Relaxed structures: Pm-3m Cu3Au(110) on Pnma Ir2Si(010)

2 cells of Cu3Au(110) on 1 of Ir2Si(010), with [1-10] along [100]; the film is strained by +2.6% and −0.1% in the plane and −1.0% along its normal. The learned potential PET-MAD placed the film on the substrate, for up to three pairs of terminations. DFT then relaxed up to 6 Å on each side of the interface, with the rest of the substrate held and the rest of the film rigid, and the same atoms of each slab alone.

The interface (10 Au, 30 Cu, 24 Ir and 12 Si atoms), relaxed in r2SCAN+rVV10:
76
Lattice="5.2647 0 0 0 7.6457 0 0 0 38.4" pbc="T T F"
Si 3.662 4.52 7.542
Si 1.029 6.944 7.539
Ir 0.838 4.392 7.627
Ir 3.469 7.077 7.627
Ir 0.088 1.531 7.652
Ir 2.719 2.288 7.651
Si 4.168 0.748 9.539
Si 1.532 3.071 9.539
Ir 1.758 0.502 9.594
Ir 4.388 3.322 9.598
Ir 2.515 5.404 9.573
Ir 5.148 6.066 9.576
Ir 0.116 1.551 11.529
Ir 2.747 2.275 11.529
Ir 0.857 4.373 11.557
Si 3.695 4.596 11.559
Si 1.063 6.875 11.559
Ir 3.487 7.098 11.556
Ir 1.778 0.557 13.514
Si 4.162 0.775 13.524
Si 1.528 3.05 13.525
Ir 4.409 3.267 13.515
Ir 2.504 5.36 13.555
Ir 5.136 6.112 13.556
Ir 0.115 1.514 15.466
Ir 2.743 2.312 15.47
Ir 0.82 4.394 15.519
Ir 3.461 7.081 15.518
Si 3.687 4.622 15.611
Si 1.057 6.845 15.62
Ir 1.853 0.643 17.415
Ir 4.486 3.171 17.42
Si 4.303 0.75 17.494
Si 1.671 3.08 17.503
Ir 2.43 5.414 17.559
Ir 5.06 6.064 17.596
Cu 0.61 4.096 19.331
Cu 3.295 7.42 19.337
Cu 3.276 3.941 19.455
Cu 0.507 7.636 19.457
Au 1.94 1.897 20.446
Cu 4.569 2.023 20.394
Cu 4.572 5.756 20.59
Au 1.929 5.776 20.681
Cu 0.63 0.051 21.919
Cu 3.29 0.057 21.864
Cu 0.616 3.797 21.864
Cu 3.229 3.807 21.913
Cu 1.939 1.935 23.122
Au 4.57 1.923 23.141
Au 4.582 5.736 23.164
Cu 1.95 5.763 23.203
Cu 0.628 0.008 24.472
Cu 3.26 0.008 24.472
Cu 0.628 3.831 24.472
Cu 3.26 3.831 24.472
Au 1.944 1.919 25.776
Cu 4.577 1.919 25.776
Au 1.944 5.742 25.776
Cu 4.577 5.742 25.776
Cu 0.633 0.007 27.076
Cu 3.257 0.008 27.075
Cu 0.633 3.83 27.076
Cu 3.257 3.83 27.075
Au 4.579 1.918 28.338
Au 4.579 5.741 28.338
Cu 1.946 1.918 28.359
Cu 1.946 5.741 28.359
Cu 0.628 0.007 29.706
Cu 3.267 0.006 29.706
Cu 0.628 3.83 29.706
Cu 3.267 3.829 29.706
Au 1.948 1.919 30.929
Cu 4.581 1.918 30.875
Au 1.948 5.742 30.929
Cu 4.581 5.741 30.875

The strained slab of Pm-3m Cu3Au(110) alone (10 Au and 30 Cu atoms), relaxed in r2SCAN+rVV10:
40
Lattice="5.2647 0 0 0 7.6457 0 0 0 25.6" pbc="T T F"
Cu 0.533 0.016 7.048
Cu 3.358 0.016 7.049
Cu 0.533 3.838 7.049
Cu 3.358 3.838 7.048
Au 1.946 1.927 8.07
Cu 4.578 1.927 8.095
Au 1.946 5.75 8.069
Cu 4.578 5.75 8.095
Cu 0.631 0.016 9.477
Cu 3.259 0.016 9.477
Cu 0.632 3.839 9.477
Cu 3.259 3.839 9.476
Cu 1.945 1.928 10.73
Au 4.577 1.928 10.749
Cu 1.945 5.751 10.73
Au 4.577 5.751 10.749
Cu 0.628 0.017 12.05
Cu 3.26 0.017 12.05
Cu 0.628 3.84 12.05
Cu 3.26 3.84 12.05
Au 1.944 1.929 13.354
Cu 4.576 1.929 13.354
Au 1.944 5.752 13.354
Cu 4.576 5.752 13.354
Cu 0.632 0.016 14.654
Cu 3.256 0.017 14.653
Cu 0.632 3.839 14.654
Cu 3.256 3.84 14.653
Cu 1.945 1.928 15.937
Au 4.578 1.927 15.916
Cu 1.945 5.751 15.937
Au 4.578 5.75 15.916
Cu 0.628 0.016 17.284
Cu 3.266 0.016 17.285
Cu 0.628 3.839 17.284
Cu 3.266 3.838 17.285
Au 1.947 1.928 18.507
Cu 4.581 1.927 18.453
Au 1.947 5.751 18.507
Cu 4.581 5.75 18.453

The interface (10 Au, 30 Cu, 24 Ir and 12 Si atoms), relaxed in r2SCAN+rVV10:
76
Lattice="5.2647 0 0 0 7.6457 0 0 0 38.4" pbc="T T F"
Si 3.662 4.52 7.49
Si 1.029 6.944 7.487
Ir 0.088 1.531 7.6
Ir 2.719 2.288 7.599
Ir 0.838 4.392 7.576
Ir 3.469 7.077 7.575
Ir 1.758 0.502 9.542
Si 4.168 0.748 9.488
Si 1.532 3.071 9.487
Ir 4.388 3.322 9.547
Ir 2.515 5.404 9.521
Ir 5.148 6.066 9.524
Ir 0.116 1.551 11.477
Ir 2.747 2.275 11.477
Ir 0.857 4.373 11.505
Si 3.695 4.596 11.507
Si 1.063 6.875 11.508
Ir 3.487 7.098 11.505
Ir 1.77 0.559 13.475
Si 4.167 0.778 13.479
Si 1.531 3.043 13.473
Ir 4.406 3.258 13.455
Ir 2.506 5.359 13.501
Ir 5.14 6.11 13.5
Ir 2.754 2.292 15.417
Ir 0.824 4.365 15.449
Ir 0.108 1.521 15.453
Si 3.712 4.607 15.521
Si 1.075 6.848 15.55
Ir 3.477 7.081 15.462
Ir 1.889 0.637 17.375
Si 1.626 3.066 17.442
Ir 4.412 3.2 17.4
Ir 2.475 5.385 17.445
Si 4.28 0.756 17.5
Ir 5.111 6.097 17.505
Cu 3.217 7.111 19.285
Au 0.71 4.199 19.478
Cu 3.341 4.25 19.542
Au 0.502 0.221 19.62
Cu 1.902 2.161 20.745
Cu 4.576 2.265 20.731
Cu 1.877 5.963 20.95
Cu 4.605 5.928 20.952
Au 3.265 0.292 21.978
Cu 0.621 0.283 22.143
Cu 0.604 4.023 22.112
Au 3.219 4.028 22.124
Cu 1.929 2.135 23.39
Cu 4.556 2.139 23.386
Cu 1.955 6.003 23.425
Cu 4.551 5.984 23.422
Au 0.615 0.243 24.705
Cu 3.248 0.243 24.705
Au 0.615 4.066 24.705
Cu 3.248 4.066 24.705
Cu 1.931 2.155 26.009
Cu 4.564 2.155 26.009
Cu 1.931 5.977 26.009
Cu 4.564 5.977 26.009
Cu 0.617 0.243 27.317
Au 3.25 0.243 27.294
Cu 0.617 4.066 27.317
Au 3.25 4.066 27.294
Cu 1.908 2.154 28.538
Cu 4.59 2.154 28.54
Cu 1.908 5.977 28.538
Cu 4.59 5.977 28.54
Cu 3.252 0.242 29.939
Cu 3.252 4.065 29.939
Au 0.619 0.242 29.98
Au 0.619 4.065 29.98
Cu 2.031 2.153 30.967
Cu 4.472 2.154 30.968
Cu 2.031 5.976 30.967
Cu 4.472 5.976 30.968

The strained slab of Pm-3m Cu3Au(110) alone (10 Au and 30 Cu atoms), relaxed in r2SCAN+rVV10:
40
Lattice="5.2647 0 0 0 7.6457 0 0 0 25.6" pbc="T T F"
Au 0.614 0.221 7.072
Cu 3.246 0.221 7.111
Au 0.614 4.044 7.072
Cu 3.246 4.044 7.111
Cu 1.944 2.133 8.299
Cu 4.548 2.133 8.299
Cu 1.944 5.956 8.299
Cu 4.548 5.956 8.299
Cu 0.614 0.222 9.638
Cu 0.614 4.045 9.638
Au 3.246 0.222 9.653
Au 3.246 4.045 9.653
Cu 1.915 2.133 10.922
Cu 4.576 2.133 10.923
Cu 1.915 5.956 10.922
Cu 4.576 5.956 10.923
Au 0.613 0.222 12.243
Cu 3.245 0.222 12.243
Au 0.613 4.045 12.243
Cu 3.245 4.045 12.243
Cu 1.929 2.134 13.547
Cu 4.561 2.134 13.547
Cu 1.929 5.956 13.547
Cu 4.561 5.956 13.547
Au 3.248 0.222 14.833
Au 3.248 4.045 14.833
Cu 0.614 0.222 14.856
Cu 0.614 4.045 14.856
Cu 1.905 2.133 16.077
Cu 4.588 2.133 16.078
Cu 1.905 5.956 16.077
Cu 4.588 5.956 16.078
Au 0.617 0.221 17.519
Cu 3.249 0.221 17.478
Au 0.617 4.044 17.519
Cu 3.249 4.044 17.478
Cu 2.029 2.132 18.506
Cu 4.47 2.133 18.507
Cu 2.029 5.955 18.506
Cu 4.47 5.955 18.507
